Relaxed point defects in AgSbSiO5 (Pnna)

Each is one defect in a periodic cell, named by the atoms that it adds and removes. Nearby atoms may have rearranged, and its site needn't be the most stable one. Unless it was free, the lattice is the bulk crystal's, which may come from another functional.

Si in place of one O atom (Ag16O79Sb16Si17, charge +3, atomic moments summing to 0.8 μB), loosely relaxed in r2SCAN:
128
Lattice="0 10.7609 -6.2761 0 10.7609 6.2761 12.7549 0 0" pbc="T T T"
Si 9.493 10.811 -5.862
O 4.393 10.639 -5.793
O 1.815 10.743 -5.813
O 12.403 9.189 -5.104
O 9.563 12.181 -4.964
O 6.582 9.403 -4.855
O 6.571 12.134 -4.945
O 9.414 9.558 -4.801
Sb 8.05 8.113 -4.679
O 12.375 11.899 -4.746
Sb 11.064 13.366 -4.556
O 1.74 8.339 -3.665
O 4.61 13.274 -3.499
Ag 4.65 9.738 -3.407
Ag 1.677 11.565 -3.354
O 12.471 14.443 -3.364
Sb 0.058 5.43 -3.106
Ag 11.039 9.927 -3.022
O 8.157 8.37 -2.787
Ag 8.206 11.903 -2.842
Si 3.273 16.164 -2.763
Si 3.237 5.447 -2.698
O 10.721 12.973 -2.65
O 8.313 5.285 -2.563
O 10.905 5.461 -2.604
O 8.369 16.048 -2.63
O 10.887 16.515 -2.534
O 0.363 3.866 -2.034
O 3.104 17.53 -1.887
O 0.308 6.77 -1.753
O 3.128 6.807 -1.824
O 6.16 6.78 -1.805
Si 12.017 13.613 -1.797
O 6.228 17.532 -1.826
O 6.117 4.039 -1.711
Sb 1.695 8.179 -1.727
O 6.168 14.833 -1.699
Sb 4.675 2.706 -1.578
O 3.335 4.203 -1.636
Si 7.145 8.064 -1.571
O 0.31 9.631 -1.647
O 3.063 9.604 -1.63
Sb 4.724 13.468 -1.594
O 3.391 14.97 -1.647
Si 12.098 2.722 -1.495
O 6.088 12.051 -1.476
O 3.26 12.158 -1.485
O 0.238 12.383 -1.368
O 6.1 9.286 -1.319
O 0.138 15.065 -1.09
O 10.825 10.802 -0.562
Si 3.16 10.834 -0.537
O 8.246 10.835 -0.55
O 8.17 7.782 -0.355
Ag 10.165 17.174 -0.435
Ag 10.835 6.199 -0.292
O 11.005 13.945 -0.299
O 8.229 18.547 -0.34
Ag 7.985 15.036 -0.169
O 11.456 3.218 -0.094
Ag 8 4.736 -0.145
Sb 12.736 10.841 -0.119
Sb 6.336 10.741 -0.034
Sb 6.302 21.492 -0.006
Si 11.791 15.433 0.092
Ag 4.992 16.945 0.115
O 1.646 18.402 0.112
Ag 4.73 6.52 0.186
O 1.816 7.899 0.18
O 4.634 3.001 0.33
O 4.616 13.776 0.325
Si 9.535 10.742 0.418
O 1.859 10.936 0.447
Ag 2.566 4.589 0.454
O 4.427 10.655 0.463
Ag 2.619 15.368 0.481
O 12.454 9.292 1.094
O 6.548 12.151 1.331
Si 0.723 8.048 1.351
O 6.681 9.474 1.447
O 9.512 9.463 1.425
Si 0.723 18.756 1.404
Sb 8.088 8.085 1.548
O 9.512 12.026 1.467
O 12.386 12.048 1.459
Si 5.648 2.691 1.554
O 9.525 6.719 1.646
O 12.596 6.67 1.591
Si 5.584 13.438 1.579
O 12.299 14.887 1.596
O 9.92 4.194 1.727
O 6.75 6.641 1.653
Sb 10.919 13.291 1.748
O 9.661 14.836 1.72
O 6.754 17.382 1.683
O 12.565 17.417 1.673
O 9.497 17.463 1.733
O 6.724 3.907 1.786
O 6.637 14.665 1.824
O 2.001 5.139 2.521
O 4.575 5.476 2.556
O 1.681 8.376 2.626
O 1.949 16.013 2.571
O 4.515 16.218 2.575
Si 9.667 5.476 2.689
Si 9.584 16.153 2.723
O 4.524 13.197 2.782
Ag 4.803 9.972 2.941
Ag 1.778 11.819 2.859
Sb 6.469 5.346 3.105
Sb 6.411 16.11 3.145
Ag 11.111 9.602 3.214
Sb 0.17 5.698 3.32
Ag 7.861 11.45 3.313
O 8.202 8.367 3.469
O 10.922 13.226 3.659
Sb 1.747 8.177 4.533
Si 7.192 8.064 4.694
O 0.188 9.387 4.716
O 3.06 9.596 4.664
O 5.953 11.964 4.777
O 0.231 12.132 4.929
O 3.172 12.176 4.863
O 6.135 9.269 4.955
O 10.78 10.693 5.705
O 8.199 10.835 5.716
Si 3.119 10.822 5.773
Sb 12.667 10.697 6.227

Si in place of one Sb atom (Ag16O80Sb15Si17, charge -1), loosely relaxed in r2SCAN:
128
Lattice="0 10.7609 -6.2761 0 10.7609 6.2761 12.7549 0 0" pbc="T T T"
Si 0.005 10.767 -6.268
Sb 6.385 10.763 -6.273
Si 9.651 10.722 -5.839
O 1.77 10.863 -5.814
O 4.423 10.673 -5.747
O 12.576 9.423 -5.103
O 9.527 9.406 -4.876
O 6.705 9.467 -4.859
O 12.415 11.92 -4.901
O 6.588 12.196 -4.946
O 9.649 12.006 -4.801
Si 0.736 8.146 -4.733
Sb 11.093 13.379 -4.727
Ag 3.994 9.98 -3.606
O 1.755 8.435 -3.494
O 4.588 13.205 -3.467
Ag 1.536 11.654 -3.432
Sb 6.369 5.385 -3.115
Sb 12.747 5.391 -3.115
Ag 11.361 10.13 -3.132
Ag 8.039 11.656 -2.956
O 8.159 8.346 -2.823
O 11.008 13.147 -2.803
Si 3.18 5.401 -2.681
Si 3.175 16.181 -2.674
O 8.278 5.287 -2.566
O 10.842 5.487 -2.567
O 8.265 16.05 -2.641
O 10.841 16.237 -2.641
O 0.243 3.893 -1.84
O 6.134 6.841 -1.821
O 0.211 14.758 -1.774
O 6.12 17.587 -1.836
O 3.261 4.124 -1.665
O 6.042 4.117 -1.652
O 3.116 6.716 -1.708
O 3.28 14.902 -1.653
O 6.054 14.895 -1.696
O 0.255 17.482 -1.714
O 3.062 17.476 -1.685
Sb 4.656 2.694 -1.559
O 0.334 6.64 -1.646
Sb 1.686 8.083 -1.577
Si 7.15 8.103 -1.587
Sb 4.678 13.477 -1.554
Si 11.984 13.47 -1.557
Si 12.012 2.619 -1.523
O 0.294 9.483 -1.462
O 3.098 9.501 -1.503
O 3.27 12.086 -1.454
O 6.089 12.093 -1.435
O 6.168 9.363 -1.33
O 0.25 12.209 -1.342
O 10.863 10.698 -0.526
Si 3.192 10.782 -0.474
O 8.295 10.886 -0.519
O 8.167 7.788 -0.365
O 8.144 18.479 -0.361
O 10.959 3.011 -0.348
O 10.971 13.718 -0.324
Ag 8.231 4.471 -0.238
Ag 10.9 6.176 -0.237
Ag 11.158 17.096 -0.153
Ag 7.845 15.568 -0.117
Sb 0.006 10.777 -0.007
Sb 6.387 10.778 -0.003
Ag 1.675 4.313 0.206
Ag 4.72 6.281 0.163
Ag 1.704 15.51 0.175
Ag 4.612 16.986 0.188
O 1.796 7.849 0.34
O 1.751 18.474 0.35
O 4.556 2.974 0.352
O 4.625 13.774 0.354
O 4.476 10.662 0.511
O 1.904 10.843 0.506
Si 9.58 10.756 0.463
O 12.507 9.352 1.332
O 12.476 12.075 1.44
O 6.601 12.177 1.36
Sb 8.081 8.072 1.544
O 6.695 9.482 1.452
O 9.502 9.455 1.451
O 9.667 12.027 1.499
Sb 8.091 18.827 1.547
Si 5.584 2.702 1.567
O 9.466 6.63 1.632
Si 0.757 8.083 1.558
Si 5.615 13.447 1.59
Sb 11.061 13.453 1.591
O 9.659 4.037 1.681
O 12.483 4.039 1.697
O 6.672 6.681 1.656
O 12.398 14.924 1.673
O 6.706 17.394 1.67
O 9.47 17.38 1.668
O 6.591 3.966 1.779
O 12.532 6.793 1.755
O 6.624 14.705 1.849
O 9.63 14.795 1.766
O 12.485 17.658 1.887
O 1.893 5.284 2.616
O 4.453 5.512 2.599
O 1.892 16.07 2.602
O 4.467 16.248 2.602
Si 9.557 5.347 2.654
Si 9.56 16.121 2.707
O 1.727 8.391 2.812
O 4.593 13.187 2.81
Ag 4.737 9.947 2.969
Sb 6.362 5.396 3.106
Sb 12.741 5.389 3.119
Ag 1.326 11.373 3.141
Ag 11.14 10.033 3.449
Ag 8.359 11.53 3.438
O 8.167 8.335 3.461
O 11.041 13.059 3.493
Sb 1.642 8.146 4.732
Si 7.152 8.064 4.688
O 3.107 9.488 4.825
O 6.054 12.046 4.838
O 3.239 12.084 4.83
O 6.17 9.344 4.931
O 0.342 9.619 4.918
O 0.197 12.123 5.137
O 8.334 10.857 5.732
O 10.999 10.676 5.822
Si 3.101 10.796 5.822

Sb in place of one O atom (Ag16O79Sb17Si16, charge +1), loosely relaxed in r2SCAN:
128
Lattice="0 10.7609 -6.2761 0 10.7609 6.2761 12.7549 0 0" pbc="T T T"
Sb 6.384 10.726 -6.241
Sb 0.093 10.811 -6.076
O 4.485 10.588 -5.749
O 1.977 10.96 -5.663
Si 9.514 10.756 -5.567
O 6.599 12.174 -4.945
O 12.688 9.338 -4.804
O 6.629 9.429 -4.788
Sb 7.988 8.012 -4.666
O 9.703 12.076 -4.654
O 12.487 12.11 -4.692
O 9.41 9.432 -4.629
O 1.916 8.133 -3.512
O 4.58 13.244 -3.527
Ag 4.615 9.603 -3.422
Ag 1.832 12.004 -3.381
Sb 6.473 16.108 -3.148
Sb 12.663 5.349 -3.029
Ag 8.118 11.992 -2.875
O 8.104 8.205 -2.766
Ag 11.007 9.475 -2.846
O 10.992 13.422 -2.774
Si 3.282 16.099 -2.713
O 10.956 16.371 -2.674
O 8.174 5.227 -2.579
Si 3.114 5.277 -2.649
O 8.38 16.034 -2.647
O 10.752 5.431 -2.537
O 6.02 6.748 -1.808
O 6.223 17.513 -1.789
O 0.17 3.892 -1.74
O 3.193 3.922 -1.73
O 5.984 4.031 -1.717
O 3.314 14.829 -1.693
O 6.171 14.787 -1.72
O 0.289 14.913 -1.705
O 3.196 17.392 -1.717
O 3.045 6.524 -1.588
O 0.255 6.675 -1.593
Sb 1.725 8.035 -1.583
Si 7.071 7.97 -1.557
O 0.382 9.523 -1.603
O 3.306 12.028 -1.571
Sb 4.713 13.434 -1.614
Sb 1.613 18.621 -1.633
Si 7.168 18.811 -1.57
O 3.158 9.42 -1.548
O 6.085 12.026 -1.547
Si 12.011 13.637 -1.545
O 0.256 12.354 -1.374
O 6.124 9.271 -1.338
O 10.862 10.709 -0.7
O 8.275 10.9 -0.68
Si 3.225 10.734 -0.577
O 10.931 2.798 -0.324
O 8.086 7.641 -0.349
O 10.958 13.852 -0.339
O 8.182 18.624 -0.319
Ag 8.034 4.653 -0.201
Ag 11.039 6.708 -0.207
Sb 0.017 10.833 -0.167
Ag 8.103 14.914 -0.221
Sb 6.392 10.747 -0.093
Ag 10.983 17.477 0.038
Ag 1.816 4.313 0.238
Ag 4.6 17.124 0.215
O 4.567 2.884 0.295
Ag 4.556 6.181 0.261
O 1.89 7.89 0.339
Si 9.567 10.767 0.286
O 4.586 13.68 0.298
Ag 1.896 15.424 0.298
O 1.576 18.175 0.311
O 4.49 10.678 0.438
O 1.922 10.88 0.395
O 12.51 9.362 1.098
O 9.468 9.433 1.21
O 6.646 12.179 1.24
O 6.722 9.502 1.399
O 9.658 12.025 1.35
O 12.389 12.022 1.364
Si 5.606 2.691 1.523
Sb 8.081 8.078 1.535
Si 0.83 8.217 1.509
Si 5.598 13.399 1.521
Sb 11.047 13.469 1.548
Sb 11.103 2.778 1.592
O 9.727 4.184 1.599
Si 0.787 18.712 1.62
O 6.64 3.943 1.736
O 12.542 4.153 1.684
O 6.722 6.666 1.709
O 9.546 6.76 1.675
O 9.567 14.767 1.749
O 12.369 14.899 1.733
O 9.367 17.349 1.72
O 6.562 17.403 1.672
O 12.615 6.937 1.806
O 6.558 14.68 1.796
O 12.391 17.619 2.007
O 2.016 5.276 2.54
O 4.567 5.441 2.589
Si 9.657 5.443 2.639
O 4.372 16.159 2.603
Ag 2.374 11.12 2.704
O 4.61 13.01 2.75
O 1.802 16 2.671
Si 9.477 16.071 2.736
O 1.714 8.677 2.792
Ag 11.11 10.475 2.843
Ag 5.129 10.224 3.002
Sb 0.112 5.484 3.107
Sb 6.279 16.095 3.125
Ag 8.135 11.564 3.286
O 8.164 8.398 3.467
O 11.001 13.042 3.457
Sb 10.942 8.779 4.723
O 3.33 11.847 4.731
Sb 4.663 13.352 4.663
Si 11.965 13.352 4.727
O 6.102 11.974 4.803
O 2.924 9.276 5.035
O 6.148 9.3 4.963
O 0.197 12.084 5.015
O 0.187 9.364 5.057
Si 3.186 10.643 5.841
O 8.32 10.836 5.891
O 10.865 10.479 6.053

Sb in place of one O atom (Ag16O79Sb17Si16, charge +3), loosely relaxed in r2SCAN:
128
Lattice="0 10.7609 -6.2761 0 10.7609 6.2761 12.7549 0 0" pbc="T T T"
Sb 6.296 10.755 -6.247
O 4.387 10.642 -5.77
O 1.814 10.752 -5.777
Si 9.5 10.834 -5.778
O 12.432 9.218 -5.013
O 6.535 12.147 -4.887
O 6.566 9.424 -4.816
O 12.415 11.984 -4.797
O 9.634 12.153 -4.814
O 9.397 9.56 -4.743
Si 5.603 13.467 -4.688
Sb 11.123 13.485 -4.682
Sb 8.031 8.127 -4.63
O 1.792 8.293 -3.637
O 4.567 13.295 -3.461
Ag 4.675 9.772 -3.375
Ag 1.748 11.651 -3.424
Sb 6.442 5.345 -3.076
Sb 0.087 5.376 -3.008
Ag 10.968 9.823 -2.948
Ag 8.092 11.722 -2.926
Si 3.268 5.436 -2.651
O 8.145 8.385 -2.741
O 10.944 13.272 -2.747
O 8.377 16.075 -2.657
Si 3.288 16.181 -2.727
O 8.357 5.245 -2.594
O 10.918 5.491 -2.597
O 10.902 16.35 -2.648
O 0.337 3.834 -1.901
O 3.175 6.791 -1.758
O 3.095 17.531 -1.836
O 6.206 17.555 -1.816
O 6.132 4.031 -1.659
O 0.377 6.72 -1.668
O 6.21 6.752 -1.731
Sb 1.741 8.168 -1.697
O 3.059 9.651 -1.65
O 6.181 14.848 -1.676
Sb 4.679 2.69 -1.55
O 3.33 4.17 -1.619
O 0.286 9.526 -1.595
Sb 4.723 13.485 -1.558
Si 12.021 13.475 -1.594
O 3.405 15.002 -1.588
Si 7.154 8.064 -1.51
O 6.046 12.036 -1.461
O 0.219 14.854 -1.524
O 0.234 12.225 -1.371
O 3.231 12.205 -1.423
O 6.078 9.265 -1.266
Ag 9.781 17.246 -0.772
O 8.225 10.837 -0.569
O 10.808 10.751 -0.588
Si 3.153 10.849 -0.522
O 11.106 3.025 -0.31
Ag 10.898 6.441 -0.295
O 8.221 7.863 -0.316
O 11.087 13.952 -0.285
O 8.115 18.628 -0.304
Ag 8.162 4.282 -0.235
Sb 12.724 10.759 -0.088
Ag 7.974 14.909 -0.136
Sb 6.325 10.741 -0.007
Sb 11.983 15.92 0.008
Sb 12.661 21.463 -0.014
Ag 5.05 16.875 0.14
O 1.534 18.287 0.139
Ag 4.678 6.447 0.23
O 1.918 8.002 0.215
O 4.584 2.972 0.361
Ag 2.376 4.453 0.424
Si 9.516 10.794 0.402
O 4.633 13.808 0.363
O 4.414 10.666 0.491
O 1.858 10.902 0.473
Ag 2.626 15.393 0.526
O 12.453 9.301 1.17
O 6.568 12.167 1.332
O 9.517 12.159 1.327
Si 0.8 8.116 1.367
O 12.38 12.024 1.408
O 12.651 6.767 1.484
O 6.671 9.504 1.497
O 9.47 9.573 1.49
Si 0.723 18.762 1.469
O 9.756 4.175 1.597
Sb 8.093 8.119 1.586
Sb 10.988 13.348 1.647
Si 5.603 13.445 1.612
O 9.79 14.958 1.613
O 6.755 6.681 1.682
O 9.56 6.787 1.68
O 12.461 14.855 1.664
O 6.745 17.396 1.741
O 9.49 17.508 1.707
O 6.68 3.919 1.801
O 12.549 17.43 1.8
O 12.566 4.025 1.927
O 6.659 14.666 1.868
O 2.071 5.163 2.508
Si 9.645 5.445 2.599
O 4.587 5.496 2.593
O 1.971 16.025 2.624
O 4.543 16.205 2.626
O 1.729 8.452 2.655
Si 9.618 16.205 2.694
Ag 1.969 11.583 2.814
O 4.549 13.192 2.809
Ag 4.618 9.852 2.904
Sb 0.157 5.588 3.049
Sb 6.473 5.367 3.109
Ag 11.054 9.724 3.291
Ag 7.83 11.323 3.305
O 8.185 8.404 3.515
O 10.934 13.182 3.53
Sb 1.664 8.104 4.552
Si 7.119 8.119 4.701
O 3.001 9.517 4.746
Si 12.035 13.4 4.716
O 0.136 9.346 4.776
O 6.003 12.012 4.832
O 3.201 12.105 4.837
O 6.083 9.341 4.935
O 0.206 12.081 4.902
O 10.765 10.663 5.765
Si 3.111 10.781 5.794
O 8.201 10.873 5.8

Sb in place of one O atom (Ag16O79Sb17Si16, charge +5), loosely relaxed in r2SCAN:
128
Lattice="0 10.7609 -6.2761 0 10.7609 6.2761 12.7549 0 0" pbc="T T T"
Sb 6.443 10.738 -6.24
O 4.516 10.571 -5.761
O 2.006 10.788 -5.758
Si 9.62 10.69 -5.745
O 12.578 9.408 -4.898
O 6.631 12.167 -4.898
O 9.542 9.376 -4.773
O 6.759 9.471 -4.755
Sb 8.086 7.995 -4.664
Si 0.783 8.115 -4.688
O 9.711 11.979 -4.715
O 12.471 12.079 -4.73
Si 5.621 13.427 -4.682
Ag 3.062 11.38 -3.831
O 1.814 8.434 -3.441
O 4.607 13.137 -3.443
Ag 4.938 9.284 -3.287
Sb 6.314 5.393 -3.083
Sb 12.684 5.408 -3.11
Sb 6.348 16.118 -3.069
Ag 7.907 11.486 -2.939
Sb 0.638 12.499 -2.904
O 11.242 13.169 -2.767
O 8.214 8.294 -2.737
Ag 10.368 9.751 -2.663
Si 3.171 16.067 -2.675
Si 3.138 5.274 -2.558
O 10.801 15.84 -2.63
O 8.254 15.949 -2.573
O 8.205 5.326 -2.502
O 10.795 5.512 -2.509
O 0.198 3.967 -1.822
O 0.359 10.873 -1.824
O 0.136 14.836 -1.806
O 0.128 17.534 -1.843
O 6.13 17.563 -1.76
O 0.255 6.729 -1.656
O 6.125 6.827 -1.741
Si 11.297 14.467 -1.726
O 3.221 14.765 -1.676
O 2.973 17.351 -1.69
O 3.216 3.938 -1.643
O 6.002 4.12 -1.61
Sb 1.758 7.929 -1.597
O 6.038 14.838 -1.615
Sb 4.719 2.628 -1.524
Si 7.201 8.03 -1.492
O 3.292 11.947 -1.513
Sb 4.694 13.415 -1.519
Si 7.177 18.796 -1.506
O 3.052 6.513 -1.434
O 6.083 12.025 -1.401
O 3.061 9.336 -1.297
O 6.195 9.299 -1.264
O 10.917 2.861 -0.485
O 10.897 10.333 -0.516
O 8.308 10.782 -0.513
Ag 10.476 6.351 -0.385
Si 3.188 10.726 -0.424
O 10.486 14.305 -0.379
O 8.225 7.747 -0.262
O 8.179 18.492 -0.284
Ag 7.985 4.451 -0.223
Ag 8.004 15.026 -0.111
O 0.811 8.649 0.004
Ag 11.176 17.303 -0.02
Sb 0.084 21.481 -0.014
Sb 6.398 10.745 0.054
Sb 12.742 10.748 0.101
Ag 1.724 3.96 0.192
Ag 4.934 5.998 0.22
Ag 4.726 17.195 0.202
O 1.704 18.513 0.311
O 4.558 2.877 0.389
O 4.523 13.671 0.39
Si 9.6 10.665 0.458
O 12.454 12.59 0.499
Ag 2.387 15.365 0.503
O 4.473 10.649 0.552
O 1.903 10.997 0.57
O 9.813 12.028 1.309
O 6.647 12.214 1.341
Sb 10.975 2.696 1.421
O 6.676 9.459 1.517
Sb 11.028 13.561 1.456
O 9.551 4.007 1.632
O 12.429 4.071 1.639
Si 0.467 8.331 1.641
O 9.459 9.467 1.557
Si 5.597 13.443 1.595
O 12.286 15.049 1.617
O 12.43 6.902 1.676
Sb 8.073 8.059 1.655
O 9.428 17.291 1.699
O 6.582 3.952 1.834
O 6.716 6.637 1.759
O 9.528 6.641 1.781
O 12.39 9.756 1.779
O 6.544 14.745 1.839
O 6.585 17.478 1.767
O 12.493 17.686 1.939
O 9.515 14.648 2.021
O 1.935 5.188 2.525
Si 9.448 5.286 2.646
O 4.468 5.444 2.65
O 1.723 8.273 2.652
Ag 2.598 11.586 2.656
O 1.865 16.076 2.698
O 4.401 16.257 2.733
O 4.607 13.14 2.835
Si 9.496 16.077 2.793
Ag 4.764 9.531 2.944
Sb 0.085 5.483 2.971
Ag 8.019 11.659 3.324
O 11.369 12.876 3.266
Ag 10.615 10.155 3.539
O 8.203 8.3 3.554
Sb 1.657 8.055 4.646
Si 12.066 13.376 4.635
O 3.151 9.347 4.759
O 0.351 9.498 4.782
O 3.355 11.941 4.777
O 6.161 12.056 4.878
O 6.187 9.31 4.999
O 0.383 12.277 5.169
Si 3.268 10.641 5.747
O 10.92 10.679 5.821
O 8.349 10.815 5.814

Sb in place of one O atom (Ag16O79Sb17Si16, charge -1), loosely relaxed in r2SCAN:
128
Lattice="0 10.7609 -6.2761 0 10.7609 6.2761 12.7549 0 0" pbc="T T T"
O 4.46 10.713 -5.754
Si 9.538 10.743 -5.83
O 1.908 11.045 -5.799
O 6.614 12.2 -4.952
O 12.675 9.408 -4.924
O 9.538 12.078 -4.905
O 12.384 12.109 -4.863
O 6.618 9.504 -4.786
O 9.441 9.501 -4.769
Si 5.584 13.439 -4.707
Sb 8.019 8.133 -4.617
Si 1.001 8.224 -4.603
Ag 1.798 12.416 -3.509
O 4.553 13.139 -3.491
O 1.945 8.492 -3.335
Ag 4.596 9.677 -3.336
Sb 0.064 5.409 -3.135
Sb 6.438 5.384 -3.136
Sb 6.363 16.138 -3.127
Ag 11.244 9.96 -2.974
Ag 8.137 11.722 -2.9
O 10.78 13.02 -2.882
O 10.796 15.866 -2.827
O 8.347 5.242 -2.69
O 10.903 5.582 -2.703
O 8.125 8.425 -2.724
Si 3.183 16.124 -2.716
Si 3.255 5.395 -2.622
O 8.261 16.006 -2.648
O 0.355 14.17 -2.413
O 0.157 3.989 -1.779
O 6.212 6.765 -1.751
Si 11.955 13.237 -1.767
O 6.152 4.056 -1.706
O 3.274 14.819 -1.728
O 6.09 14.814 -1.696
O 3.128 17.387 -1.669
O 6.141 17.526 -1.739
O 3.325 4.103 -1.633
O 0.445 6.6 -1.623
O 3.208 6.692 -1.63
Sb 4.69 13.433 -1.573
Sb 1.768 8.058 -1.468
Si 7.144 8.075 -1.493
O 0.09 11.906 -1.471
Si 7.083 18.834 -1.536
O 6.062 12.014 -1.448
O 3.254 12.083 -1.428
Sb 1.73 18.858 -1.447
O 0.262 9.293 -1.3
O 3.16 9.469 -1.348
O 6.082 9.286 -1.235
Sb 12.631 16.938 -0.724
Ag 10.258 17.992 -0.676
O 8.26 10.832 -0.492
O 11.173 13.791 -0.463
O 10.806 2.91 -0.447
O 10.817 10.536 -0.449
Si 3.174 10.803 -0.423
Ag 8.066 4.061 -0.346
O 8.175 7.845 -0.28
Ag 8.175 15.151 -0.297
O 8.114 18.613 -0.29
Ag 11.236 6.147 -0.165
Sb 6.357 0.008 -0.003
Sb 0.002 0.072 -0.022
Sb 12.719 10.684 0.043
Sb 6.362 10.757 0.044
Ag 1.773 4.367 0.176
O 4.589 2.944 0.327
Ag 4.65 6.449 0.294
O 4.588 13.778 0.331
Ag 2.01 15.328 0.287
Ag 4.528 17.147 0.293
O 1.909 7.771 0.433
Si 9.541 10.77 0.518
O 1.876 10.88 0.54
O 2.134 18.832 0.518
O 4.452 10.738 0.595
O 6.621 12.238 1.313
O 9.64 12.174 1.348
O 12.319 4.152 1.395
O 12.445 12.068 1.403
Sb 10.944 2.703 1.48
O 9.47 4.065 1.486
O 12.616 9.332 1.467
O 6.642 9.492 1.519
Si 5.622 13.504 1.545
Sb 11.113 13.514 1.464
O 9.743 14.967 1.508
Si 0.856 8.04 1.632
Sb 8.056 8.103 1.622
O 9.42 9.549 1.601
O 6.663 6.7 1.726
O 9.487 6.718 1.736
O 12.529 14.875 1.703
O 6.636 17.498 1.731
O 9.437 17.538 1.689
O 6.564 3.947 1.821
O 12.556 6.809 1.789
O 6.642 14.759 1.758
O 0.009 17.705 1.908
O 1.967 5.195 2.485
Si 9.492 5.311 2.56
O 4.483 5.498 2.598
O 4.524 16.243 2.647
Si 9.619 16.199 2.589
O 1.982 16.03 2.66
Ag 4.307 9.864 2.803
O 4.624 13.244 2.78
O 1.86 8.282 2.87
Sb 12.753 5.203 3.004
Ag 1.524 11.413 3.008
Ag 8.105 11.829 3.324
O 10.91 13.28 3.374
O 8.138 8.318 3.546
Ag 11.143 8.864 3.48
Si 11.885 13.489 4.64
O 3.312 12.064 4.743
Sb 4.715 13.448 4.69
O 3.134 9.508 4.798
O 0.409 9.631 4.774
O 6.119 12.063 4.811
O 0.145 12.247 4.897
O 6.074 9.313 4.986
O 8.258 10.785 5.721
O 10.852 10.585 5.799
Si 3.191 10.816 5.791

Sb in place of one O atom (Ag16O79Sb17Si16, charge +2, atomic moments summing to 0.7 μB), loosely relaxed in r2SCAN:
128
Lattice="0 10.7609 -6.2761 0 10.7609 6.2761 12.7549 0 0" pbc="T T T"
O 4.394 10.609 -5.791
O 1.819 10.779 -5.768
Si 9.496 10.822 -5.775
O 12.449 9.254 -4.954
O 6.548 12.128 -4.915
O 6.573 9.408 -4.836
O 12.404 12.013 -4.813
O 9.611 12.137 -4.806
Sb 8.033 8.104 -4.653
O 9.394 9.546 -4.746
Si 5.615 13.446 -4.704
O 1.825 8.321 -3.58
O 4.589 13.248 -3.473
Ag 4.681 9.793 -3.383
Ag 1.731 11.614 -3.396
Sb 6.419 5.351 -3.082
Sb 0.047 5.38 -2.924
Ag 10.952 9.814 -2.942
Ag 8.071 11.703 -2.932
O 8.107 8.391 -2.759
O 10.903 13.302 -2.785
Si 3.295 16.186 -2.753
O 8.391 16.077 -2.658
O 10.936 16.382 -2.678
O 8.327 5.254 -2.589
Si 3.247 5.427 -2.606
O 10.878 5.513 -2.557
O 0.296 14.77 -1.875
O 0.277 3.868 -1.763
O 3.124 17.526 -1.844
O 6.227 17.536 -1.822
O 6.111 4.027 -1.67
O 3.162 6.774 -1.695
O 6.19 6.755 -1.729
Si 12.024 13.506 -1.663
O 6.185 14.843 -1.683
Sb 4.673 2.667 -1.556
O 3.322 4.146 -1.596
O 0.347 6.756 -1.617
Sb 1.746 8.178 -1.649
O 0.293 9.531 -1.586
O 3.072 9.655 -1.626
Sb 4.73 13.482 -1.576
O 3.413 14.982 -1.644
Si 7.177 18.835 -1.563
Si 7.135 8.069 -1.516
O 6.036 12.025 -1.455
O 0.204 12.213 -1.438
O 3.23 12.212 -1.42
O 6.058 9.266 -1.254
O 10.793 10.723 -0.614
O 8.208 10.835 -0.574
Ag 10.142 17.163 -0.551
Si 3.149 10.864 -0.508
O 10.975 2.933 -0.357
Ag 8.149 4.262 -0.258
Ag 10.936 6.508 -0.255
O 8.207 7.883 -0.321
O 11.262 14.02 -0.296
O 8.186 18.552 -0.313
Sb 12.708 10.792 -0.106
Ag 7.995 15.014 -0.144
Sb 6.315 10.741 0.01
Sb 6.303 21.49 0.003
Sb 12.665 21.469 -0.005
Sb 12.656 16.018 0.077
Ag 4.967 16.893 0.115
Ag 4.645 6.386 0.246
O 1.593 18.401 0.202
O 1.926 8.019 0.254
O 4.589 2.953 0.356
Ag 2.172 4.333 0.373
Si 9.51 10.814 0.384
O 4.61 13.822 0.353
O 4.405 10.684 0.509
O 1.842 10.923 0.462
Ag 2.604 15.264 0.536
O 12.446 9.336 1.166
O 6.557 12.181 1.331
O 9.538 12.2 1.261
Si 0.803 8.169 1.4
O 12.375 12.052 1.382
O 12.652 6.824 1.54
O 6.647 9.501 1.513
O 9.441 9.612 1.495
Si 0.761 18.816 1.523
Sb 11.083 2.734 1.557
O 9.738 4.206 1.576
Sb 8.087 8.13 1.585
Sb 10.997 13.423 1.581
Si 5.587 13.457 1.605
O 9.707 14.929 1.641
O 12.518 4.091 1.712
O 6.762 6.676 1.675
O 9.559 6.809 1.674
O 6.72 17.393 1.726
O 9.496 17.506 1.74
O 6.689 3.9 1.796
O 6.627 14.691 1.845
O 12.417 14.885 1.808
O 12.606 17.457 1.847
O 2.062 5.21 2.478
O 4.597 5.479 2.568
Si 9.653 5.468 2.599
O 4.506 16.221 2.649
O 1.736 8.548 2.667
O 1.929 16.021 2.713
Si 9.599 16.184 2.702
O 4.531 13.218 2.801
Ag 4.542 9.702 2.909
Ag 1.777 11.486 2.891
Sb 0.137 5.518 3.007
Sb 6.492 5.356 3.1
Ag 11.049 9.787 3.3
Ag 7.885 11.316 3.292
O 8.205 8.402 3.507
O 10.955 13.165 3.47
Sb 1.6 8.037 4.544
Si 11.984 13.388 4.706
O 0.112 9.354 4.802
O 2.953 9.481 4.755
O 6.009 11.994 4.812
O 3.208 12.074 4.828
O 6.123 9.29 4.943
O 0.192 12.091 4.899
Si 3.105 10.745 5.784
O 10.769 10.655 5.781
O 8.211 10.854 5.784
